Relaxed structures: P6222 NbSi2(0001) on Pnnm In4Se3(010)

5 cells of NbSi2(0001) on 2 of In4Se3(010), with [1-100] along [001]; the film is strained by +3.4% and −1.4% in the plane and −0.2% along its normal. The learned potential PET-MAD placed the film on the substrate, for up to three pairs of terminations. DFT then relaxed up to 6 Å on each side of the interface, with the rest of the substrate held and the rest of the film rigid, and the same atoms of each slab alone.

The interface (48 In, 30 Nb, 36 Se and 60 Si atoms), relaxed in r2SCAN+rVV10:
174
Lattice="-8.1703 0 0 -4.0851 -12.3722 0 0 0 51.84" pbc="T T F"
Se -8.173 -4.223 6.678
Se -4.088 -4.223 6.678
In -8.172 -1.355 7.045
In -4.087 -1.355 7.045
In -6.132 -4.483 8.307
In -2.047 -4.483 8.307
Se -6.128 -1.929 9.351
Se -2.043 -1.929 9.351
In -6.12 -5.865 10.719
In -2.035 -5.865 10.719
Se -10.204 -10.628 11.204
Se -6.119 -10.628 11.204
In -8.171 -1.938 11.18
In -4.086 -1.938 11.18
Se -8.165 -4.492 11.967
Se -4.08 -4.492 11.967
In -10.215 -8.221 12.253
In -6.13 -8.221 12.253
In -8.159 -11.85 12.501
In -4.074 -11.85 12.501
Se -8.17 -8.053 14.007
Se -4.085 -8.053 14.007
In -6.128 -4.882 14.363
In -2.043 -4.882 14.363
Se -6.128 -1.928 14.371
Se -2.043 -1.928 14.371
In -8.17 -10.593 14.969
In -4.085 -10.593 14.969
In -8.17 -1.779 16.042
In -4.085 -1.779 16.042
Se -10.213 -10.444 16.64
Se -6.128 -10.444 16.64
In -10.213 -7.49 16.648
In -6.128 -7.49 16.648
Se -8.17 -4.319 17.004
Se -4.085 -4.319 17.004
In -8.17 -0.316 18.396
In -4.085 -0.316 18.396
In -6.128 -4.196 18.761
In -2.043 -4.196 18.761
Se -8.17 -7.907 19.034
Se -4.085 -7.907 19.034
Se -6.128 -1.721 19.698
Se -2.043 -1.721 19.698
In -8.17 -10.382 19.972
In -4.085 -10.382 19.972
In -10.213 -6.502 20.337
In -6.128 -6.502 20.337
Se -10.213 -10.506 21.729
Se -6.128 -10.506 21.729
Se -8.17 -4.258 22.093
Se -4.085 -4.258 22.093
In -8.17 -1.304 22.085
In -4.085 -1.304 22.085
In -10.213 -7.965 22.691
In -6.128 -7.965 22.691
In -6.128 -4.407 23.764
In -2.043 -4.407 23.764
In -8.17 -11.068 24.37
In -4.085 -11.068 24.37
Se -8.17 -8.114 24.362
Se -4.085 -8.114 24.362
Se -6.128 -1.867 24.726
Se -2.043 -1.867 24.726
In -2.044 -5.665 26.267
In -6.129 -5.612 26.279
In -8.172 -2.05 26.451
In -4.083 -2.047 26.454
Se -6.131 -10.505 26.683
Se -10.214 -10.553 26.811
Se -8.18 -4.391 27.579
Se -4.078 -4.391 27.58
In -6.134 -8.011 27.741
In -4.136 -12 27.844
In -10.217 -8.034 27.793
In -8.123 -11.998 27.852
Se -4.109 -8.053 29.609
Se -8.16 -8.04 29.618
In -4.24 -10.675 30.248
In -8.037 -10.66 30.251
Se -10.226 -10.812 31.721
In -10.229 -7.9 31.804
In -6.123 -6.136 31.929
Se -6.142 -10.78 32.089
Si -4.714 -6.856 34.185
Si -7.543 -6.831 34.186
Nb -6.109 -4.055 34.234
Si -7.316 -1.711 34.185
Si -4.618 -12.064 34.319
Si -7.598 -11.767 34.344
Nb -10.212 -11.591 34.291
Nb -6.141 -9.16 34.262
Si -8.955 -4.396 34.265
Si -3.314 -4.361 34.281
Si -4.784 -1.675 34.264
Si -8.81 -9.099 34.362
Si -3.454 -9.058 34.359
Nb -10.218 -6.755 34.368
Nb -2.058 -1.895 34.356
Si -4.744 -4.297 36.415
Si -7.529 -4.151 36.407
Si -8.859 -11.743 36.51
Nb -6.122 -11.682 36.456
Si -11.58 -11.561 36.49
Si -4.76 -9.278 36.459
Nb -10.212 -9.194 36.541
Si -7.501 -9.088 36.471
Si -8.817 -6.791 36.474
Nb -6.135 -6.685 36.454
Si -3.449 -6.595 36.477
Si -0.626 -1.855 36.452
Nb -6.123 -1.758 36.543
Si -3.432 -1.691 36.461
Nb -2.045 -4.215 36.569
Nb -4.089 -7.946 38.65
Si -5.389 -5.448 38.638
Si -2.782 -0.535 38.649
Si -10.962 -10.428 38.684
Nb -8.163 -10.415 38.66
Si -5.392 -10.421 38.655
Si -9.461 -7.922 38.669
Si -6.862 -7.936 38.652
Nb -8.168 -5.468 38.655
Si -2.797 -5.49 38.676
Si -6.874 -3.024 38.655
Nb -4.082 -2.996 38.655
Si -1.281 -2.968 38.672
Nb -8.161 -0.521 38.661
Si -5.367 -0.52 38.68
Nb -10.211 -11.655 40.835
Si -7.51 -11.718 40.846
Si -4.741 -11.594 40.849
Nb -6.126 -9.181 40.835
Si -3.424 -9.243 40.846
Si -8.826 -9.12 40.849
Si -7.51 -6.769 40.846
Nb -10.211 -6.706 40.835
Si -4.741 -6.645 40.849
Si -3.424 -4.294 40.846
Si -8.826 -4.171 40.849
Nb -6.126 -4.232 40.835
Si -7.509 -1.82 40.846
Nb -2.041 -1.758 40.835
Si -4.741 -1.697 40.849
Si -8.819 -11.725 43.018
Nb -6.127 -11.655 43.044
Si -11.603 -11.587 43.014
Si -4.734 -9.25 43.018
Nb -10.212 -9.181 43.044
Si -7.518 -9.113 43.014
Si -8.819 -6.776 43.018
Nb -6.127 -6.706 43.044
Si -3.433 -6.638 43.014
Si -4.734 -4.301 43.018
Si -7.518 -4.164 43.014
Nb -2.042 -4.232 43.044
Nb -6.127 -1.758 43.044
Si -0.648 -1.827 43.018
Si -3.433 -1.689 43.014
Nb -8.162 -10.415 45.106
Nb -4.077 -7.941 45.106
Nb -8.162 -5.466 45.106
Nb -4.077 -2.992 45.106
Nb -8.162 -0.517 45.106
Si -10.923 -10.524 45.197
Si -5.403 -10.312 45.2
Si -6.838 -8.05 45.197
Si -9.489 -7.837 45.2
Si -2.753 -5.575 45.197
Si -5.403 -5.363 45.2
Si -6.838 -3.101 45.197
Si -1.318 -2.888 45.2
Si -2.753 -0.626 45.197
Si -5.403 -0.414 45.2

The strained slab of P6222 NbSi2(0001) alone (30 Nb and 60 Si atoms), relaxed in r2SCAN+rVV10:
90
Lattice="-8.1703 0 0 -4.0851 -12.3722 0 0 0 24" pbc="T T F"
Si -7.417 -11.484 6.487
Si -4.828 -11.512 6.5
Si -8.913 -9.398 6.487
Si -3.33 -9.403 6.5
Nb -10.226 -6.845 6.531
Si -7.448 -6.566 6.503
Si -4.81 -6.568 6.525
Si -8.891 -4.381 6.482
Si -3.358 -4.184 6.473
Si -4.811 -1.984 6.5
Si -7.457 -1.923 6.53
Nb -2.042 -1.668 6.528
Nb -10.214 -11.789 6.584
Nb -6.107 -9.108 6.584
Nb -6.138 -4.264 6.614
Si -8.815 -11.79 8.703
Si -11.603 -11.62 8.706
Si -4.731 -9.279 8.709
Si -7.519 -9.108 8.701
Si -8.832 -6.842 8.684
Si -3.42 -6.665 8.686
Si -4.731 -4.361 8.717
Si -7.532 -4.164 8.72
Si -0.67 -1.861 8.685
Si -3.43 -1.684 8.682
Nb -6.131 -11.659 8.776
Nb -10.205 -9.243 8.777
Nb -6.13 -6.728 8.788
Nb -2.046 -4.261 8.755
Nb -6.128 -1.798 8.787
Si -10.963 -10.477 10.91
Nb -8.17 -10.448 10.904
Si -5.376 -10.42 10.909
Si -9.47 -7.955 10.904
Si -6.878 -7.994 10.912
Nb -4.085 -7.969 10.9
Nb -8.175 -5.505 10.898
Si -5.376 -5.478 10.915
Si -2.787 -5.522 10.9
Si -6.881 -3.047 10.915
Nb -4.083 -3.021 10.897
Si -1.3 -3.004 10.901
Nb -8.172 -0.556 10.899
Si -2.786 -0.571 10.904
Si -5.378 -0.531 10.912
Nb -10.213 -11.686 13.081
Si -7.512 -11.748 13.092
Si -4.743 -11.625 13.095
Si -3.427 -9.274 13.092
Si -8.828 -9.15 13.095
Nb -6.128 -9.212 13.081
Si -7.512 -6.799 13.092
Nb -10.213 -6.737 13.081
Si -4.743 -6.676 13.095
Nb -6.128 -4.263 13.081
Si -3.427 -4.325 13.092
Si -8.828 -4.202 13.095
Si -7.512 -1.851 13.092
Nb -2.043 -1.788 13.081
Si -4.743 -1.727 13.095
Si -8.821 -11.755 15.264
Nb -6.129 -11.686 15.29
Si -11.605 -11.618 15.26
Si -4.736 -9.281 15.264
Nb -10.214 -9.211 15.29
Si -7.52 -9.143 15.26
Si -8.821 -6.806 15.264
Nb -6.129 -6.737 15.29
Si -3.435 -6.669 15.26
Si -4.736 -4.332 15.264
Nb -2.044 -4.263 15.29
Si -7.52 -4.194 15.26
Si -0.651 -1.858 15.264
Nb -6.129 -1.788 15.29
Si -3.435 -1.72 15.26
Si -10.925 -10.555 17.443
Nb -8.164 -10.446 17.352
Si -5.406 -10.342 17.445
Si -6.84 -8.08 17.443
Nb -4.079 -7.971 17.352
Si -9.491 -7.868 17.445
Si -2.755 -5.606 17.443
Nb -8.164 -5.497 17.352
Si -5.406 -5.394 17.445
Si -6.84 -3.131 17.443
Nb -4.079 -3.022 17.352
Si -1.321 -2.919 17.445
Si -2.755 -0.657 17.443
Nb -8.164 -0.548 17.352
Si -5.406 -0.445 17.445
